Relaxed surfaces of Pt2Au13 (P-1)

Miller indices refer to the conventional cell with roughly a = 5.0 Å, b = 7.2 Å, c = 7.7 Å, alpha = 107.4°, beta = 96.3°, gamma = 90.1°. A slab's termination, or an adsorbate's site, needn't be the most stable one. Unless it was free, the lattice is the bulk crystal's, which may come from another functional.

A (2-10) slab (52 Au and 8 Pt atoms), relaxed in r2SCAN:
60
Lattice="7.6485 0 0 -2.8596 14.2561 0 0 0 21.3522" pbc="T T F"
Au 7.055 2.809 7.047
Au 1.561 4.711 7.041
Au -0.002 0.019 7.122
Au 2.205 1.871 7.078
Au 4.339 3.787 7.088
Au 6.482 5.727 7.14
Au 3.729 6.652 7.105
Au 1.012 7.625 7.113
Au -1.703 8.619 7.133
Au 3.188 9.543 7.068
Au 0.449 10.565 7.092
Au -2.278 11.469 7.069
Au 2.583 12.438 7.097
Pt 4.887 0.952 7.255
Pt -0.107 13.367 7.264
Au 0.549 1.652 9.502
Au 5.452 2.613 9.485
Au 2.708 3.559 9.479
Au -0.06 4.501 9.478
Pt 4.863 5.45 9.466
Au 2.119 6.368 9.5
Pt -0.613 7.316 9.481
Au 4.316 8.247 9.492
Au 1.554 9.194 9.483
Au -1.173 10.166 9.517
Au 3.715 11.091 9.469
Au 0.982 12.079 9.549
Au -1.751 12.998 9.513
Au 3.155 13.98 9.534
Au 3.285 0.691 9.552
Au 5.982 4.157 11.8
Au 3.252 5.124 11.818
Au 0.51 6.106 11.839
Au 5.425 7.024 11.804
Au -0.068 8.937 11.835
Au 1.678 0.347 11.875
Au 6.558 1.288 11.874
Au 3.815 2.235 11.867
Au 1.069 3.195 11.85
Au 2.692 8.012 11.883
Au 4.852 9.909 11.87
Au 2.091 10.856 11.86
Pt -0.628 11.788 11.871
Au 4.288 12.735 11.852
Pt 1.544 13.654 11.886
Pt 4.38 3.896 14.097
Pt -1.134 5.737 14.088
Au 1.62 4.829 14.23
Au 0.462 10.485 14.219
Au -2.253 11.479 14.239
Au 2.678 12.452 14.247
Au -0.075 13.376 14.212
Au 0.057 0.137 14.312
Au 4.927 1.061 14.264
Au 2.212 2.039 14.305
Au -0.588 2.977 14.274
Au 3.824 6.665 14.255
Au 1.036 7.635 14.283
Au -1.691 8.538 14.26
Au 3.219 9.561 14.284

A (2-10) slab with H added as an adsorbate (52 Au, 1 H and 8 Pt atoms), relaxed in r2SCAN with the first 30 atoms held:
61
Lattice="7.6485 0 0 -2.8596 14.2561 0 0 0 21.3522" pbc="T T F"
Au 2.205 1.871 5.828
Au 7.055 2.809 5.797
Au 4.339 3.787 5.838
Au 1.561 4.711 5.791
Au 3.188 9.543 5.818
Au 0.449 10.565 5.842
Au -2.278 11.469 5.819
Au 2.583 12.438 5.847
Au -0.002 0.019 5.872
Au 6.482 5.727 5.89
Au 3.729 6.652 5.855
Au 1.012 7.625 5.863
Au -1.703 8.619 5.883
Pt 4.887 0.952 6.005
Pt -0.107 13.367 6.014
Au 5.452 2.613 8.235
Au 2.708 3.559 8.229
Au -0.06 4.501 8.228
Pt 4.863 5.45 8.216
Au 2.119 6.368 8.25
Pt -0.613 7.316 8.231
Au 4.316 8.247 8.242
Au 1.554 9.194 8.233
Au 3.715 11.091 8.219
Au 3.285 0.691 8.302
Au 0.549 1.652 8.252
Au -1.173 10.166 8.267
Au 0.982 12.079 8.299
Au -1.751 12.998 8.263
Au 3.155 13.98 8.284
Au 1.653 0.319 10.627
Au 6.531 1.263 10.628
Au 3.793 2.213 10.626
Au 1.048 3.179 10.599
Au 5.954 4.145 10.578
Au 3.235 5.1 10.578
Au 0.485 6.094 10.595
Au 5.402 7.004 10.566
Au 2.665 8.002 10.627
Au -0.103 8.922 10.593
Au 4.818 9.893 10.627
Au 2.055 10.84 10.617
Pt -0.663 11.763 10.624
Au 4.257 12.711 10.608
Pt 1.511 13.631 10.645
Pt 4.308 3.837 12.912
Pt -1.144 5.729 12.902
Au 4.872 1.007 13.022
Au 2.162 1.993 13.049
Au 7.045 2.897 13
Au 1.578 4.8 12.982
Au 3.74 6.688 12.995
Au 0.986 7.617 13.035
Au 5.909 8.534 13.021
Au 3.165 9.543 13.048
Au 0.411 10.466 12.988
Au 5.342 11.447 13.013
Au 2.627 12.414 13.015
Au -0.127 13.332 12.977
Au 0.01 0.079 13.071
H 5.38 4.828 13.842

A (2-10) slab with H added as an adsorbate (52 Au, 1 H and 8 Pt atoms), relaxed in r2SCAN with the first 30 atoms held:
61
Lattice="7.6485 0 0 -2.8596 14.2561 0 0 0 21.3522" pbc="T T F"
Au 2.205 1.871 5.828
Au 7.055 2.809 5.797
Au 4.339 3.787 5.838
Au 1.561 4.711 5.791
Au 3.188 9.543 5.818
Au 0.449 10.565 5.842
Au -2.278 11.469 5.819
Au 2.583 12.438 5.847
Au -0.002 0.019 5.872
Au 6.482 5.727 5.89
Au 3.729 6.652 5.855
Au 1.012 7.625 5.863
Au -1.703 8.619 5.883
Pt 4.887 0.952 6.005
Pt -0.107 13.367 6.014
Au 5.452 2.613 8.235
Au 2.708 3.559 8.229
Au -0.06 4.501 8.228
Pt 4.863 5.45 8.216
Au 2.119 6.368 8.25
Pt -0.613 7.316 8.231
Au 4.316 8.247 8.242
Au 1.554 9.194 8.233
Au 3.715 11.091 8.219
Au 3.285 0.691 8.302
Au 0.549 1.652 8.252
Au -1.173 10.166 8.267
Au 0.982 12.079 8.299
Au -1.751 12.998 8.263
Au 3.155 13.98 8.284
Au 1.668 0.333 10.632
Au 6.544 1.28 10.63
Au 3.811 2.228 10.622
Au 1.053 3.188 10.609
Au 5.97 4.168 10.566
Au 3.233 5.118 10.577
Au 0.484 6.095 10.595
Au 5.416 7.003 10.562
Au 2.677 8.001 10.638
Au -0.087 8.925 10.598
Au 4.836 9.897 10.63
Au 2.072 10.847 10.617
Pt -0.646 11.775 10.624
Au 4.273 12.724 10.609
Pt 1.528 13.64 10.64
Pt 4.342 3.875 12.854
Pt 6.485 5.729 12.94
Au 4.895 1.037 13.021
Au 7.031 2.945 13.029
Au 1.596 4.812 12.994
Au 3.786 6.658 13.021
Au 1.02 7.628 13.048
Au 5.927 8.541 13.021
Au 3.188 9.547 13.043
Au 0.433 10.479 12.983
Au -2.285 11.465 13.004
Au 2.648 12.435 13.012
Au -0.105 13.357 12.976
Au 0.028 0.115 13.072
Au 2.18 2.019 13.054
H 6.501 5.678 14.482

A (2-10) slab with H added as an adsorbate (52 Au, 1 H and 8 Pt atoms), relaxed in r2SCAN with the first 30 atoms held:
61
Lattice="7.6485 0 0 -2.8596 14.2561 0 0 0 21.3522" pbc="T T F"
Au 2.205 1.871 5.828
Au 7.055 2.809 5.797
Au 4.339 3.787 5.838
Au 1.561 4.711 5.791
Au 3.188 9.543 5.818
Au 0.449 10.565 5.842
Au -2.278 11.469 5.819
Au 2.583 12.438 5.847
Au -0.002 0.019 5.872
Au 6.482 5.727 5.89
Au 3.729 6.652 5.855
Au 1.012 7.625 5.863
Au -1.703 8.619 5.883
Pt 4.887 0.952 6.005
Pt -0.107 13.367 6.014
Au 5.452 2.613 8.235
Au 2.708 3.559 8.229
Au -0.06 4.501 8.228
Pt 4.863 5.45 8.216
Au 2.119 6.368 8.25
Pt -0.613 7.316 8.231
Au 4.316 8.247 8.242
Au 1.554 9.194 8.233
Au 3.715 11.091 8.219
Au 3.285 0.691 8.302
Au 0.549 1.652 8.252
Au -1.173 10.166 8.267
Au 0.982 12.079 8.299
Au -1.751 12.998 8.263
Au 3.155 13.98 8.284
Au 1.662 0.327 10.64
Au 6.539 1.263 10.627
Au 3.796 2.214 10.63
Au 1.048 3.17 10.608
Au 5.942 4.136 10.567
Au 3.227 5.096 10.581
Au 0.479 6.087 10.586
Au 5.387 7.006 10.56
Au 2.657 7.994 10.64
Au -0.104 8.919 10.593
Au 4.818 9.889 10.625
Au 2.057 10.834 10.619
Pt -0.661 11.761 10.621
Au 4.263 12.71 10.608
Pt 1.516 13.628 10.644
Pt 6.445 5.697 12.832
Pt 4.333 3.854 12.942
Au 4.901 0.977 12.996
Au 7.014 2.925 13.028
Au 1.519 4.826 12.975
Au 3.761 6.637 13.016
Au 0.98 7.618 13.043
Au 5.902 8.507 13.024
Au 0.413 10.448 12.988
Au 5.349 11.424 13.012
Au 2.641 12.4 13.011
Au -0.123 13.309 12.977
Au 0.025 0.082 13.075
Au 2.131 1.966 13.111
Au 3.17 9.523 13.052
H 3.408 3.194 14.081

A (2-10) slab with O2H added as an adsorbate (52 Au, 1 H, 2 O and 8 Pt atoms), relaxed in r2SCAN with the first 30 atoms held:
63
Lattice="7.6485 0 0 -2.8596 14.2561 0 0 0 21.3522" pbc="T T F"
Au 2.205 1.871 5.828
Au 7.055 2.809 5.797
Au 4.339 3.787 5.838
Au 1.561 4.711 5.791
Au 3.188 9.543 5.818
Au 0.449 10.565 5.842
Au -2.278 11.469 5.819
Au 2.583 12.438 5.847
Au -0.002 0.019 5.872
Au 6.482 5.727 5.89
Au 3.729 6.652 5.855
Au 1.012 7.625 5.863
Au -1.703 8.619 5.883
Pt 4.887 0.952 6.005
Pt -0.107 13.367 6.014
Au 5.452 2.613 8.235
Au 2.708 3.559 8.229
Au -0.06 4.501 8.228
Pt 4.863 5.45 8.216
Au 2.119 6.368 8.25
Pt -0.613 7.316 8.231
Au 4.316 8.247 8.242
Au 1.554 9.194 8.233
Au 3.715 11.091 8.219
Au 3.285 0.691 8.302
Au 0.549 1.652 8.252
Au -1.173 10.166 8.267
Au 0.982 12.079 8.299
Au -1.751 12.998 8.263
Au 3.155 13.98 8.284
Au 1.691 0.333 10.627
Au 6.559 1.26 10.624
Au 1.08 3.178 10.601
Au 5.977 4.137 10.565
Au 3.261 5.079 10.597
Au 0.475 6.08 10.621
Au 5.417 6.993 10.575
Au 2.663 7.995 10.607
Au -0.088 8.925 10.593
Au 4.834 9.889 10.621
Au 2.074 10.844 10.617
Pt -0.641 11.769 10.621
Au 4.283 12.713 10.608
Pt 1.532 13.645 10.634
Au 3.834 2.251 10.663
Pt -1.139 5.711 12.891
Au 4.932 0.992 13.022
Au -0.536 2.878 12.981
Pt 4.382 3.899 12.953
Au 1.601 4.8 12.997
Au 3.749 6.723 12.965
Au 5.93 8.544 13.025
Au 3.182 9.555 13.041
Au 0.436 10.468 12.987
Au -2.275 11.442 13.007
Au 2.657 12.416 13.01
Au -0.088 13.335 12.975
Au 0.058 0.063 13.07
Au 2.216 1.983 13.079
Au 1.004 7.627 13.055
O 4.753 4.144 14.911
O 5.827 5.114 15.086
H 5.328 5.896 15.379

A (2-10) slab with O2H added as an adsorbate (52 Au, 1 H, 2 O and 8 Pt atoms), relaxed in r2SCAN with the first 30 atoms held:
63
Lattice="7.6485 0 0 -2.8596 14.2561 0 0 0 21.3522" pbc="T T F"
Au 2.205 1.871 5.828
Au 7.055 2.809 5.797
Au 4.339 3.787 5.838
Au 1.561 4.711 5.791
Au 3.188 9.543 5.818
Au 0.449 10.565 5.842
Au -2.278 11.469 5.819
Au 2.583 12.438 5.847
Au -0.002 0.019 5.872
Au 6.482 5.727 5.89
Au 3.729 6.652 5.855
Au 1.012 7.625 5.863
Au -1.703 8.619 5.883
Pt 4.887 0.952 6.005
Pt -0.107 13.367 6.014
Au 5.452 2.613 8.235
Au 2.708 3.559 8.229
Au -0.06 4.501 8.228
Pt 4.863 5.45 8.216
Au 2.119 6.368 8.25
Pt -0.613 7.316 8.231
Au 4.316 8.247 8.242
Au 1.554 9.194 8.233
Au 3.715 11.091 8.219
Au 3.285 0.691 8.302
Au 0.549 1.652 8.252
Au -1.173 10.166 8.267
Au 0.982 12.079 8.299
Au -1.751 12.998 8.263
Au 3.155 13.98 8.284
Au 1.68 0.331 10.625
Au 6.553 1.269 10.629
Au 3.819 2.242 10.646
Au 1.061 3.182 10.593
Au 5.952 4.138 10.585
Au 3.261 5.086 10.6
Au 0.503 6.094 10.573
Au 5.41 7.014 10.561
Au 2.678 7.997 10.633
Au -0.082 8.931 10.592
Au 4.838 9.9 10.624
Au 2.077 10.844 10.617
Pt -0.641 11.771 10.622
Au 4.277 12.718 10.609
Pt 1.528 13.644 10.635
Pt -1.136 5.742 12.827
Au 4.912 0.997 13.011
Au -0.577 2.925 13.013
Pt 4.374 3.873 12.973
Au 1.567 4.814 12.963
Au 3.795 6.691 12.998
Au 1.016 7.622 13.037
Au -1.707 8.542 13.02
Au 3.19 9.547 13.047
Au 0.44 10.471 12.988
Au -2.276 11.447 13.009
Au 2.654 12.418 13.009
Au -0.1 13.34 12.973
Au 0.038 0.082 13.07
Au 2.171 1.992 13.05
O 4.41 3.87 14.962
O 3.951 5.104 15.506
H 3.014 4.91 15.679

A (11-3) slab (52 Au and 8 Pt atoms), relaxed in r2SCAN:
60
Lattice="8.7438 0 0 -1.3695 12.5313 0 0 0 21.3445" pbc="T T F"
Au 1.52 5.867 7.045
Au 7.287 0.764 7.136
Au 0.06 3.327 7.097
Au 2.919 3.306 7.062
Au 5.852 3.301 7.133
Au 7.323 5.808 7.066
Au 4.413 5.866 7.073
Au 0.068 8.34 7.069
Au 5.902 8.355 7.071
Au 1.53 10.805 7.135
Au 4.448 10.77 7.097
Au 1.437 0.739 7.151
Au 4.411 0.8 7.156
Pt 2.979 8.323 7.256
Pt 7.387 10.825 7.29
Au -0.015 1.616 9.521
Au 2.899 1.597 9.489
Pt 5.846 1.628 9.516
Au 1.496 4.131 9.482
Au 4.373 4.109 9.469
Au 7.292 4.088 9.492
Au 0.023 6.618 9.454
Au 2.939 6.614 9.491
Au 5.889 6.633 9.466
Au 4.425 9.131 9.526
Au 1.504 9.162 9.515
Au 7.341 9.151 9.509
Pt 0.066 11.642 9.542
Au 2.982 11.663 9.518
Au 5.886 11.656 9.522
Au 4.376 2.441 11.823
Pt 7.258 2.429 11.828
Au 0.008 4.926 11.826
Pt 2.925 4.946 11.802
Au 5.849 4.932 11.822
Au 1.487 7.427 11.829
Au 4.394 7.438 11.835
Au 7.31 7.457 11.819
Au 1.461 2.46 11.856
Au 0.052 9.975 11.854
Au 2.968 9.97 11.891
Au 5.846 9.955 11.878
Au 1.494 12.457 11.863
Au 4.443 12.5 11.852
Au 7.362 12.479 11.875
Pt 4.348 5.763 14.055
Pt 0.012 8.266 14.088
Au 4.301 0.73 14.248
Au 7.252 0.756 14.211
Au -0.051 3.257 14.188
Au 2.923 3.318 14.193
Au 5.817 3.293 14.209
Au 1.461 5.783 14.21
Au 7.286 5.818 14.248
Au 1.441 0.751 14.282
Au 2.923 8.248 14.276
Au 5.833 8.233 14.274
Au 1.471 10.722 14.3
Au 7.322 10.723 14.272
Au 4.412 10.781 14.278

A (11-3) slab with H added as an adsorbate (52 Au, 1 H and 8 Pt atoms), relaxed in r2SCAN with the first 30 atoms held:
61
Lattice="8.7438 0 0 -1.3695 12.5313 0 0 0 21.3445" pbc="T T F"
Au 0.06 3.327 5.847
Au 2.919 3.306 5.812
Au 7.323 5.808 5.816
Au 1.52 5.867 5.795
Au 4.413 5.866 5.823
Au 0.068 8.34 5.819
Au 5.902 8.355 5.821
Au 4.448 10.77 5.847
Au 1.437 0.739 5.901
Au 4.411 0.8 5.906
Au 7.287 0.764 5.886
Au 5.852 3.301 5.883
Au 1.53 10.805 5.885
Pt 2.979 8.323 6.006
Pt 7.387 10.825 6.04
Au 2.899 1.597 8.239
Au 1.496 4.131 8.232
Au 4.373 4.109 8.219
Au 7.292 4.088 8.242
Au 0.023 6.618 8.204
Au 2.939 6.614 8.241
Au 5.889 6.633 8.216
Au -0.015 1.616 8.271
Pt 5.846 1.628 8.266
Au 4.425 9.131 8.276
Au 1.504 9.162 8.265
Au 7.341 9.151 8.259
Pt 0.066 11.642 8.292
Au 2.982 11.663 8.268
Au 5.886 11.656 8.272
Au 1.492 2.491 10.607
Au 4.409 2.462 10.577
Pt 7.283 2.457 10.578
Au 0.037 4.948 10.576
Pt 2.973 4.985 10.56
Au 5.861 4.959 10.58
Au 1.517 7.449 10.58
Au 4.42 7.439 10.596
Au 7.336 7.473 10.576
Au 0.074 9.993 10.602
Au 2.997 9.982 10.643
Au 5.87 9.968 10.63
Au -1.354 12.497 10.626
Au 1.521 12.476 10.614
Au 4.472 12.52 10.602
Pt 0.068 8.319 12.84
Au 0 3.295 12.937
Au 2.972 3.361 12.934
Pt 4.407 5.807 12.913
Au 1.492 0.789 13.021
Au 4.35 0.776 12.99
Au 7.302 0.801 12.955
Au 5.876 3.324 12.967
Au 1.507 5.823 12.964
Au 7.347 5.86 13.01
Au 2.964 8.297 13.038
Au 5.892 8.278 13.032
Au 1.521 10.769 13.049
Au 4.461 10.83 13.023
Au 7.367 10.768 13.026
H 4.565 5.851 14.454

A (11-3) slab with O2H added as an adsorbate (52 Au, 1 H, 2 O and 8 Pt atoms), relaxed in r2SCAN with the first 30 atoms held:
63
Lattice="8.7438 0 0 -1.3695 12.5313 0 0 0 21.3445" pbc="T T F"
Au 0.06 3.327 5.847
Au 2.919 3.306 5.812
Au 7.323 5.808 5.816
Au 1.52 5.867 5.795
Au 4.413 5.866 5.823
Au 0.068 8.34 5.819
Au 5.902 8.355 5.821
Au 4.448 10.77 5.847
Au 1.437 0.739 5.901
Au 4.411 0.8 5.906
Au 7.287 0.764 5.886
Au 5.852 3.301 5.883
Au 1.53 10.805 5.885
Pt 2.979 8.323 6.006
Pt 7.387 10.825 6.04
Au 2.899 1.597 8.239
Au 1.496 4.131 8.232
Au 4.373 4.109 8.219
Au 7.292 4.088 8.242
Au 0.023 6.618 8.204
Au 2.939 6.614 8.241
Au 5.889 6.633 8.216
Au -0.015 1.616 8.271
Pt 5.846 1.628 8.266
Au 4.425 9.131 8.276
Au 1.504 9.162 8.265
Au 7.341 9.151 8.259
Pt 0.066 11.642 8.292
Au 2.982 11.663 8.268
Au 5.886 11.656 8.272
Pt 7.264 2.447 10.579
Au 1.469 2.469 10.586
Au 4.393 2.452 10.575
Au 0.029 4.927 10.556
Pt 2.971 4.98 10.581
Au 5.848 4.953 10.604
Au 1.505 7.442 10.574
Au 4.413 7.424 10.614
Au 7.329 7.474 10.558
Au 0.064 9.989 10.601
Au 2.987 9.978 10.635
Au 5.857 9.966 10.624
Au 1.508 12.467 10.612
Au 4.459 12.512 10.602
Au 7.376 12.486 10.624
Pt 0.04 8.314 12.838
Au -0.024 3.268 12.93
Au 2.914 3.295 12.907
Au 5.859 3.26 12.947
Pt 4.325 5.771 12.917
Au 4.324 0.738 12.99
Au 1.461 0.76 13.031
Au 7.288 0.76 12.963
Au 1.463 5.805 12.952
Au 7.359 5.849 12.959
Au 2.927 8.299 13.018
Au 5.884 8.267 13.006
Au 4.436 10.804 13.023
Au 7.346 10.758 13.03
Au 1.496 10.756 13.05
O 4.427 5.728 14.896
O 5.215 4.629 15.36
H 6.082 5.049 15.493

A (112) slab (52 Au and 8 Pt atoms), relaxed in r2SCAN:
60
Lattice="8.7438 0 0 4.3834 12.4471 0 0 0 21.4125" pbc="T T F"
Au 8.771 3.33 7.047
Au 7.292 0.813 7.075
Au 1.53 0.865 7.061
Au 2.998 3.31 7.068
Au 5.871 3.308 7.081
Au 4.414 5.849 7.081
Au 7.32 5.849 7.141
Au 10.275 5.809 7.083
Au 11.67 8.368 7.089
Au 4.414 10.824 7.135
Au 7.372 10.853 7.141
Au 8.816 8.341 7.171
Au 5.892 8.366 7.206
Pt 4.442 0.831 7.284
Pt 10.225 10.843 7.291
Au 0.079 0.025 9.51
Au 2.952 0.024 9.544
Au 4.429 2.546 9.525
Au 7.367 2.507 9.488
Au 1.51 2.557 9.461
Au 3.002 5.036 9.512
Au 5.9 5.018 9.518
Au 8.786 5.043 9.486
Au 4.441 7.526 9.527
Pt 7.331 7.515 9.543
Au 10.278 7.49 9.541
Au 11.736 9.998 9.54
Au 5.887 0.03 9.583
Pt 5.902 9.996 9.556
Au 8.779 9.961 9.576
Au 8.816 1.719 11.83
Au 1.564 4.236 11.837
Au 3.007 1.726 11.868
Au 5.88 1.725 11.902
Pt 4.44 4.201 11.856
Au 7.35 4.199 11.872
Pt 3.012 6.682 11.869
Au 5.902 6.671 11.886
Au 8.808 6.707 11.871
Au 4.443 9.179 11.895
Au 7.34 9.161 11.901
Au 10.3 9.154 11.927
Au 5.914 11.651 11.888
Au 11.72 11.69 11.925
Au 8.833 11.64 11.951
Pt 1.517 0.919 14.129
Pt 8.861 3.354 14.122
Au 4.45 5.831 14.206
Au 10.27 5.855 14.241
Au 7.411 0.937 14.337
Au 2.971 3.343 14.271
Au 5.928 3.373 14.277
Au 7.416 5.829 14.324
Au 3.022 8.348 14.271
Au 5.929 8.348 14.332
Au 8.811 8.387 14.329
Au 4.471 10.888 14.331
Au 7.345 10.887 14.345
Au 4.429 0.885 14.351
Au 10.315 10.867 14.366

A (112) slab with H added as an adsorbate (52 Au, 1 H and 8 Pt atoms), relaxed in r2SCAN with the first 30 atoms held:
61
Lattice="8.7438 0 0 -4.3604 12.4471 0 0 0 21.4125" pbc="T T F"
Au 7.292 0.813 5.825
Au 1.53 0.865 5.811
Au 0.027 3.33 5.797
Au 2.998 3.31 5.818
Au 5.871 3.308 5.831
Au 1.531 5.809 5.833
Au 4.414 5.849 5.831
Au 2.926 8.368 5.839
Au -1.423 5.849 5.891
Au 0.073 8.341 5.921
Au 4.414 10.824 5.885
Au -1.372 10.853 5.891
Pt 4.442 0.831 6.034
Au -2.851 8.366 5.956
Pt 1.481 10.843 6.041
Au 7.367 2.507 8.238
Au 1.51 2.557 8.211
Au 0.042 5.043 8.236
Au 0.079 0.025 8.26
Au 2.952 0.024 8.294
Au 5.887 0.03 8.333
Au 4.429 2.546 8.275
Au 3.002 5.036 8.262
Au 5.9 5.018 8.268
Pt -1.413 7.515 8.293
Au 1.534 7.49 8.291
Au 4.441 7.526 8.277
Pt -2.842 9.996 8.306
Au 0.035 9.961 8.326
Au 2.992 9.998 8.29
Au 0.072 1.699 10.596
Au 2.991 1.691 10.615
Au 5.875 1.71 10.648
Au -1.407 4.178 10.63
Au 1.535 4.204 10.59
Pt 4.418 4.174 10.603
Pt 2.982 6.644 10.621
Au 5.876 6.644 10.633
Au 0.038 6.674 10.62
Au -1.424 9.128 10.648
Au 4.422 9.146 10.641
Au -2.839 11.623 10.642
Au 1.535 9.121 10.672
Au 0.08 11.615 10.692
Au 2.968 11.663 10.667
Pt 1.511 0.855 12.934
Pt 0.052 3.33 12.931
Au 3 3.324 12.99
Au 5.898 3.342 13.034
Au 1.495 5.821 12.984
Au 4.429 5.803 12.954
Au 2.994 8.298 13.008
Au 4.42 0.834 13.09
Au 7.345 0.862 13.065
Au -1.361 5.798 13.075
Au -2.838 8.303 13.077
Au 0.035 8.343 13.077
Au -1.419 10.844 13.075
Au 1.543 10.798 13.106
Au 4.448 10.825 13.066
H 0.899 2.184 13.894

A (112) slab with H added as an adsorbate (52 Au, 1 H and 8 Pt atoms), relaxed in r2SCAN with the first 30 atoms held:
61
Lattice="8.7438 0 0 -4.3604 12.4471 0 0 0 21.4125" pbc="T T F"
Au 7.292 0.813 5.825
Au 1.53 0.865 5.811
Au 0.027 3.33 5.797
Au 2.998 3.31 5.818
Au 5.871 3.308 5.831
Au 1.531 5.809 5.833
Au 4.414 5.849 5.831
Au 2.926 8.368 5.839
Au -1.423 5.849 5.891
Au 0.073 8.341 5.921
Au 4.414 10.824 5.885
Au -1.372 10.853 5.891
Pt 4.442 0.831 6.034
Au -2.851 8.366 5.956
Pt 1.481 10.843 6.041
Au 7.367 2.507 8.238
Au 1.51 2.557 8.211
Au 0.042 5.043 8.236
Au 0.079 0.025 8.26
Au 2.952 0.024 8.294
Au 5.887 0.03 8.333
Au 4.429 2.546 8.275
Au 3.002 5.036 8.262
Au 5.9 5.018 8.268
Pt -1.413 7.515 8.293
Au 1.534 7.49 8.291
Au 4.441 7.526 8.277
Pt -2.842 9.996 8.306
Au 0.035 9.961 8.326
Au 2.992 9.998 8.29
Au 0.066 1.717 10.586
Au 2.995 1.71 10.614
Au -1.395 4.172 10.636
Au 1.532 4.209 10.593
Pt 4.425 4.179 10.604
Au 5.881 6.641 10.635
Au 0.036 6.68 10.621
Pt 2.98 6.651 10.617
Au 4.422 9.152 10.642
Au -2.843 11.629 10.632
Au 5.874 1.713 10.656
Au -1.423 9.134 10.65
Au 1.537 9.127 10.671
Au 0.079 11.618 10.691
Au 2.968 11.674 10.668
Pt 1.495 0.872 12.872
Au 4.424 5.797 12.949
Pt 0.098 3.313 12.973
Au 2.96 3.307 13.016
Au 5.894 3.343 13.036
Au 1.502 5.831 12.979
Au 3.001 8.312 13.006
Au 4.405 0.844 13.089
Au 7.376 0.884 13.086
Au -1.36 5.805 13.082
Au -2.837 8.311 13.069
Au 0.043 8.352 13.075
Au -1.414 10.848 13.08
Au 1.55 10.821 13.105
Au 4.453 10.842 13.072
H 0.148 3.287 14.514

A (112) slab with H added as an adsorbate (52 Au, 1 H and 8 Pt atoms), relaxed in r2SCAN with the first 30 atoms held:
61
Lattice="8.7438 0 0 -4.3604 12.4471 0 0 0 21.4125" pbc="T T F"
Au 7.292 0.813 5.825
Au 1.53 0.865 5.811
Au 0.027 3.33 5.797
Au 2.998 3.31 5.818
Au 5.871 3.308 5.831
Au 1.531 5.809 5.833
Au 4.414 5.849 5.831
Au 2.926 8.368 5.839
Au -1.423 5.849 5.891
Au 0.073 8.341 5.921
Au 4.414 10.824 5.885
Au -1.372 10.853 5.891
Pt 4.442 0.831 6.034
Au -2.851 8.366 5.956
Pt 1.481 10.843 6.041
Au 7.367 2.507 8.238
Au 1.51 2.557 8.211
Au 0.042 5.043 8.236
Au 0.079 0.025 8.26
Au 2.952 0.024 8.294
Au 5.887 0.03 8.333
Au 4.429 2.546 8.275
Au 3.002 5.036 8.262
Au 5.9 5.018 8.268
Pt -1.413 7.515 8.293
Au 1.534 7.49 8.291
Au 4.441 7.526 8.277
Pt -2.842 9.996 8.306
Au 0.035 9.961 8.326
Au 2.992 9.998 8.29
Au 0.08 1.685 10.593
Au 2.98 1.697 10.622
Au -1.406 4.172 10.62
Au 1.541 4.209 10.592
Pt 4.412 4.17 10.607
Pt 2.976 6.65 10.615
Au 5.875 6.641 10.634
Au 0.037 6.681 10.619
Au -1.433 9.141 10.648
Au 4.42 9.156 10.642
Au -2.845 11.645 10.637
Au 5.867 1.707 10.651
Au 1.531 9.131 10.669
Au 0.068 11.624 10.696
Au 2.961 11.673 10.673
Pt 0.069 3.321 12.874
Au 4.413 5.799 12.946
Pt 1.497 0.902 12.989
Au 2.948 3.322 13.019
Au 5.896 3.342 13.028
Au 1.483 5.824 12.997
Au 2.983 8.303 13.004
Au 4.415 0.847 13.101
Au 7.368 0.895 13.094
Au -1.369 5.798 13.073
Au -2.846 8.304 13.071
Au 0.031 8.346 13.065
Au -1.426 10.845 13.085
Au 1.542 10.82 13.099
Au 4.441 10.837 13.064
H 1.52 0.917 14.533

A (112) slab with O2H added as an adsorbate (52 Au, 1 H, 2 O and 8 Pt atoms), relaxed in r2SCAN with the first 30 atoms held:
63
Lattice="8.7438 0 0 -4.3604 12.4471 0 0 0 21.4125" pbc="T T F"
Au 7.292 0.813 5.825
Au 1.53 0.865 5.811
Au 0.027 3.33 5.797
Au 2.998 3.31 5.818
Au 5.871 3.308 5.831
Au 1.531 5.809 5.833
Au 4.414 5.849 5.831
Au 2.926 8.368 5.839
Au -1.423 5.849 5.891
Au 0.073 8.341 5.921
Au 4.414 10.824 5.885
Au -1.372 10.853 5.891
Pt 4.442 0.831 6.034
Au -2.851 8.366 5.956
Pt 1.481 10.843 6.041
Au 7.367 2.507 8.238
Au 1.51 2.557 8.211
Au 0.042 5.043 8.236
Au 0.079 0.025 8.26
Au 2.952 0.024 8.294
Au 5.887 0.03 8.333
Au 4.429 2.546 8.275
Au 3.002 5.036 8.262
Au 5.9 5.018 8.268
Pt -1.413 7.515 8.293
Au 1.534 7.49 8.291
Au 4.441 7.526 8.277
Pt -2.842 9.996 8.306
Au 0.035 9.961 8.326
Au 2.992 9.998 8.29
Au 0.06 1.697 10.588
Au 2.976 1.693 10.624
Au 5.862 1.715 10.637
Au 1.522 4.204 10.615
Pt 4.432 4.181 10.574
Pt 2.995 6.648 10.612
Au 5.897 6.633 10.626
Au 0.041 6.681 10.616
Au -1.423 9.139 10.65
Au 4.436 9.149 10.636
Au -1.361 4.158 10.676
Au 1.544 9.115 10.669
Au 0.082 11.606 10.69
Au -2.841 11.652 10.656
Au 2.968 11.652 10.655
Pt 1.489 0.84 12.915
Au 4.455 5.81 12.944
Au 7.305 0.83 13.019
Pt 0.128 3.296 12.979
Au 3.034 3.343 12.957
Au 5.905 3.34 13.024
Au 1.513 5.85 12.973
Au 3.004 8.3 13.01
Au 4.405 0.826 13.085
Au -1.353 5.811 13.093
Au -2.835 8.3 13.077
Au 0.042 8.338 13.077
Au -1.417 10.82 13.092
Au 1.527 10.785 13.107
Au 4.435 10.801 13.073
O 0.325 2.849 14.909
O 1.076 1.592 15.054
H 1.94 1.929 15.347
